Relaxed surfaces of MnNaMo7Ca2Sr5O32 (P-4)

Miller indices refer to the conventional cell with roughly a = 5.3 Å, c = 23.4 Å. A slab's termination, or an adsorbate's site, needn't be the most stable one. Unless it was free, the lattice is the bulk crystal's, which may come from another functional.

A (001) slab (2 Ca, 1 Mn, 7 Mo, 1 Na, 32 O and 5 Sr atoms), relaxed in r2SCAN+rVV10 with the first 28 atoms held:
48
Lattice="5.3177 0 0 0 5.3177 0 0 0 37.8875" pbc="T T F"
O 0.811 1.371 12.356
O 4.507 3.947 12.356
O 3.416 1.364 13.3
O 1.902 3.954 13.3
Sr 0 0 14.324
Mo 2.659 2.659 14.258
O 1.403 1.933 15.268
O 3.914 3.384 15.268
O 3.932 0.737 16.346
O 1.386 4.581 16.346
Mo 2.659 0 17.331
Sr 0 2.659 17.312
O 1.91 1.276 18.306
O 3.407 4.042 18.306
O 4.568 1.267 19.34
O 0.749 4.051 19.34
Mo 0 0 20.326
Sr 2.659 2.659 20.326
O 1.267 0.749 21.311
O 4.051 4.568 21.311
O 4.042 1.91 22.345
O 1.276 3.407 22.345
Sr 2.659 0 23.34
Mo 0 2.659 23.321
O 0.737 1.386 24.305
O 4.581 3.932 24.305
O 3.384 1.403 25.383
O 1.933 3.914 25.383
O 4.637 1.098 7.66
O 0.681 4.22 7.66
Mn 0 0 8.574
Na 2.659 2.659 8.787
O 1.155 0.703 9.468
O 4.163 4.614 9.468
O 4.034 1.89 10.481
O 1.283 3.428 10.481
Ca 2.659 0 11.444
Mo 0 2.659 11.42
Sr 0 0 26.33
Mo 2.659 2.659 26.394
O 1.362 1.862 27.326
O 3.955 3.456 27.326
O 3.92 0.92 28.29
O 1.398 4.397 28.29
Ca 0 2.659 29.1
Mo 2.659 0 29.201
O 1.752 1.15 30.158
O 3.566 4.168 30.158

A (001) slab (4 Ca, 2 Mn, 14 Mo, 2 Na, 64 O and 10 Sr atoms), relaxed in r2SCAN+rVV10 with the first 52 atoms held:
96
Lattice="5.3177 0 0 0 5.3177 0 0 0 61.3168" pbc="T T F"
O 1.91 1.276 18.306
O 3.407 4.042 18.306
O 4.568 1.267 19.34
O 0.749 4.051 19.34
Mo 0 0 20.326
Sr 2.659 2.659 20.326
O 1.267 0.749 21.311
O 4.051 4.568 21.311
O 4.042 1.91 22.345
O 1.276 3.407 22.345
Sr 2.659 0 23.34
Mo 0 2.659 23.321
O 0.737 1.386 24.305
O 4.581 3.932 24.305
O 3.384 1.403 25.383
O 1.933 3.914 25.383
Sr 0 0 26.327
Mo 2.659 2.659 26.394
O 1.364 1.902 27.351
O 3.954 3.416 27.351
O 3.947 0.811 28.295
O 1.371 4.507 28.295
Mo 2.659 0 29.236
Ca 0 2.659 29.189
O 1.912 1.284 30.188
O 3.406 4.034 30.188
O 4.666 1.147 31.129
O 0.652 4.17 31.129
Mn 0 0 32.04
Na 2.659 2.659 32.04
O 1.147 0.652 32.951
O 4.17 4.666 32.951
O 4.034 1.912 33.893
O 1.284 3.406 33.893
Mo 0 2.659 34.845
Ca 2.659 0 34.892
O 0.811 1.371 35.785
O 4.507 3.947 35.785
O 3.416 1.364 36.729
O 1.902 3.954 36.729
Mo 2.659 2.659 37.687
Sr 0 0 37.753
O 1.403 1.933 38.698
O 3.914 3.384 38.698
O 3.932 0.737 39.776
O 1.386 4.581 39.776
Sr 0 2.659 40.741
Mo 2.659 0 40.76
O 1.91 1.276 41.735
O 3.407 4.042 41.735
O 4.568 1.267 42.77
O 0.749 4.051 42.77
O 4.634 1.097 7.659
O 0.684 4.221 7.659
Mn 0 0 8.573
Na 2.659 2.659 8.784
O 1.154 0.706 9.468
O 4.164 4.612 9.468
O 4.036 1.886 10.481
O 1.282 3.432 10.481
Ca 2.659 0 11.444
Mo 0 2.659 11.42
O 0.818 1.378 12.358
O 4.5 3.94 12.358
O 3.416 1.363 13.301
O 1.902 3.955 13.301
Sr 0 0 14.325
Mo 2.659 2.659 14.257
O 1.403 1.934 15.268
O 3.915 3.384 15.268
O 3.932 0.736 16.347
O 1.386 4.581 16.347
Mo 2.659 0 17.331
Sr 0 2.659 17.312
Mo 0 0 43.755
Sr 2.659 2.659 43.756
O 1.267 0.748 44.741
O 4.05 4.57 44.741
O 4.04 1.912 45.778
O 1.278 3.405 45.778
Sr 2.659 0 46.773
Mo 0 2.659 46.753
O 0.734 1.381 47.733
O 4.584 3.937 47.733
O 3.393 1.424 48.82
O 1.924 3.894 48.82
Sr 0 0 49.764
Mo 2.659 2.659 49.845
O 1.363 1.85 50.77
O 3.955 3.468 50.77
O 3.917 0.927 51.723
O 1.401 4.391 51.723
Ca 0 2.659 52.54
Mo 2.659 0 52.634
O 1.749 1.144 53.594
O 3.569 4.173 53.594
